Relaxed structures: C2/m NbSb2(10-1) on Pm-3m ZrRh3(111)

3 cells of NbSb2(10-1) on 4 of ZrRh3(111), with [101] along [1-21]; the film is strained by +1.7% and +1.1% in the plane and −0.7% along its normal. The learned potential PET-MAD placed the film on the substrate, for up to three pairs of terminations. DFT then relaxed up to 6 Å on each side of the interface, with the rest of the substrate held and the rest of the film rigid, and the same atoms of each slab alone.

The interface (18 Nb, 72 Rh, 36 Sb and 24 Zr atoms), relaxed in r2SCAN+rVV10:
150
Lattice="0 9.6067 0 -11.0929 0 0 0 0 38.4" pbc="T T F"
Rh -11.09 1.613 7.271
Zr -8.317 1.602 7.293
Rh -5.544 1.613 7.271
Zr -2.771 1.602 7.293
Rh -9.714 4.001 7.268
Rh -6.923 3.999 7.268
Rh -4.167 4.001 7.268
Rh -1.376 3.999 7.268
Zr -11.09 6.405 7.293
Rh -8.317 6.417 7.271
Zr -5.544 6.405 7.293
Rh -2.771 6.417 7.271
Rh -9.696 8.802 7.268
Rh -6.941 8.804 7.268
Rh -4.149 8.802 7.268
Rh -1.394 8.804 7.268
Rh -9.702 0.806 9.47
Rh -6.938 0.804 9.471
Rh -4.156 0.806 9.47
Rh -1.392 0.804 9.471
Rh -8.32 3.197 9.47
Zr -5.55 3.205 9.473
Rh -2.774 3.197 9.47
Zr -0.004 3.205 9.473
Rh -9.712 5.608 9.471
Rh -6.929 5.609 9.47
Rh -4.165 5.608 9.471
Rh -1.383 5.609 9.47
Zr -8.323 8.009 9.473
Rh -5.547 8 9.47
Zr -2.777 8.009 9.473
Rh 0 8 9.47
Rh -8.32 0 11.731
Zr -5.546 0 11.731
Rh -2.773 0 11.731
Zr 0 0 11.731
Rh -9.706 2.402 11.731
Rh -6.933 2.402 11.731
Rh -4.16 2.402 11.731
Rh -1.387 2.402 11.731
Zr -8.32 4.803 11.731
Rh -5.546 4.803 11.731
Zr -2.773 4.803 11.731
Rh 0 4.803 11.731
Rh -9.706 7.205 11.731
Rh -6.933 7.205 11.731
Rh -4.16 7.205 11.731
Rh -1.387 7.205 11.731
Zr -5.544 6.393 13.95
Zr -8.327 1.602 13.954
Rh -5.546 1.601 13.968
Zr -2.768 1.609 13.962
Rh -0.002 1.619 14.012
Rh -9.72 3.998 14.015
Rh -6.941 3.992 13.964
Rh -4.154 3.995 13.974
Rh -1.375 4.003 14.027
Rh -8.327 6.4 13.997
Rh -2.765 6.405 14.009
Zr -0.002 6.403 13.985
Rh -9.713 8.807 13.994
Rh -6.941 8.797 13.966
Rh -4.145 8.798 13.979
Rh -1.387 8.809 14.007
Rh -9.685 0.82 16.235
Rh -6.932 0.796 16.198
Rh -4.156 0.81 16.213
Rh -1.412 0.826 16.249
Zr -5.547 3.206 16.218
Rh -6.944 5.567 16.198
Rh -4.143 5.573 16.207
Rh -5.548 7.999 16.172
Rh -8.324 3.209 16.253
Rh -2.767 3.211 16.295
Rh -9.702 5.605 16.287
Rh -1.387 5.616 16.309
Zr -8.331 8.013 16.261
Zr -2.757 8.016 16.31
Rh -0.002 8.01 16.28
Zr -0.007 3.228 16.375
Zr -0.008 0.15 18.338
Zr -5.534 9.574 18.32
Rh -6.916 2.366 18.433
Rh -5.555 4.753 18.433
Rh -6.896 7.108 18.363
Rh -4.259 7.09 18.389
Rh -8.318 0.053 18.524
Rh -4.201 2.374 18.462
Zr -8.323 4.799 18.457
Zr -2.758 4.835 18.468
Rh -9.668 7.168 18.518
Rh -2.772 0.109 18.552
Rh -9.604 2.388 18.622
Rh -11.079 4.816 18.59
Rh -1.4 7.185 18.642
Rh -1.471 2.424 18.778
Sb -3.406 8.174 20.475
Sb -7.259 8.345 20.514
Sb -10.904 8.046 20.595
Sb -10.937 2.828 20.759
Sb -7.244 2.69 20.911
Sb -3.402 2.701 20.853
Nb -9.16 0.644 21.5
Nb -1.579 0.611 21.503
Nb -5.305 0.689 21.574
Nb -9.005 7.172 22.342
Nb -5.349 7.212 22.274
Nb -1.667 7.162 22.369
Sb -7.169 4.999 22.635
Sb -3.508 4.995 22.638
Sb -10.891 5.007 22.671
Sb -7.203 9.108 23.526
Sb -3.479 9.091 23.523
Sb -10.889 9.068 23.551
Sb -9.049 2.136 24.134
Sb -5.344 2.14 24.146
Sb -1.642 2.132 24.134
Sb -9.034 6.121 24.943
Sb -5.343 6.15 24.902
Sb -1.651 6.113 24.957
Nb -10.888 3.998 25.434
Nb -7.187 4.006 25.416
Nb -3.501 4.005 25.421
Nb -10.89 0.907 26.099
Nb -7.192 0.907 26.099
Nb -3.494 0.907 26.099
Sb -9.04 8.4 26.659
Sb -5.343 8.4 26.659
Sb -1.645 8.4 26.659
Sb -9.042 2.723 27.369
Sb -5.344 2.723 27.369
Sb -1.647 2.723 27.369
Sb -10.889 5.508 27.98
Sb -7.192 5.508 27.98
Sb -3.494 5.508 27.98
Sb -10.885 9.529 28.975
Sb -7.188 9.529 28.975
Sb -3.49 9.529 28.975
Nb -9.04 7.282 29.278
Nb -5.343 7.282 29.278
Nb -1.645 7.282 29.278
Nb -9.043 4.214 29.8
Nb -5.345 4.214 29.8
Nb -1.648 4.214 29.8
Sb -10.885 2.269 30.69
Sb -7.187 2.269 30.69
Sb -3.49 2.269 30.69
Sb -10.887 6.069 31.193
Sb -7.189 6.069 31.193
Sb -3.491 6.069 31.193

The strained slab of C2/m NbSb2(10-1) alone (18 Nb and 36 Sb atoms), relaxed in r2SCAN+rVV10:
54
Lattice="0 9.6067 0 -11.0929 0 0 0 0 24" pbc="T T F"
Sb -10.885 8.364 6.605
Sb -7.187 8.364 6.605
Sb -3.49 8.364 6.605
Sb -10.885 2.599 7.119
Sb -7.187 2.599 7.119
Sb -3.49 2.599 7.119
Nb -9.037 0.631 7.888
Nb -5.339 0.631 7.888
Nb -1.641 0.631 7.888
Nb -9.037 7.152 8.455
Nb -5.339 7.152 8.455
Nb -1.641 7.152 8.455
Sb -10.885 4.928 8.816
Sb -7.188 4.928 8.816
Sb -3.49 4.928 8.816
Sb -10.885 8.992 9.764
Sb -7.188 8.992 9.764
Sb -3.49 8.992 9.764
Sb -9.037 2.093 10.392
Sb -5.339 2.093 10.392
Sb -1.641 2.093 10.392
Sb -9.037 6.12 11.115
Sb -5.339 6.12 11.115
Sb -1.641 6.12 11.115
Nb -10.885 3.995 11.632
Nb -7.188 3.995 11.632
Nb -3.49 3.995 11.632
Nb -10.885 0.875 12.321
Nb -7.188 0.875 12.321
Nb -3.49 0.875 12.321
Sb -9.036 8.367 12.881
Sb -5.338 8.367 12.881
Sb -1.641 8.367 12.881
Sb -9.037 2.69 13.592
Sb -5.34 2.69 13.592
Sb -1.642 2.69 13.592
Sb -10.885 5.475 14.202
Sb -7.187 5.475 14.202
Sb -3.489 5.475 14.202
Sb -10.881 9.497 15.197
Sb -7.183 9.497 15.197
Sb -3.485 9.497 15.197
Nb -9.036 7.249 15.5
Nb -5.338 7.249 15.5
Nb -1.64 7.249 15.5
Nb -9.038 4.181 16.023
Nb -5.341 4.181 16.023
Nb -1.643 4.181 16.023
Sb -10.88 2.236 16.913
Sb -7.183 2.236 16.913
Sb -3.485 2.236 16.913
Sb -10.882 6.036 17.415
Sb -7.184 6.036 17.415
Sb -3.487 6.036 17.415
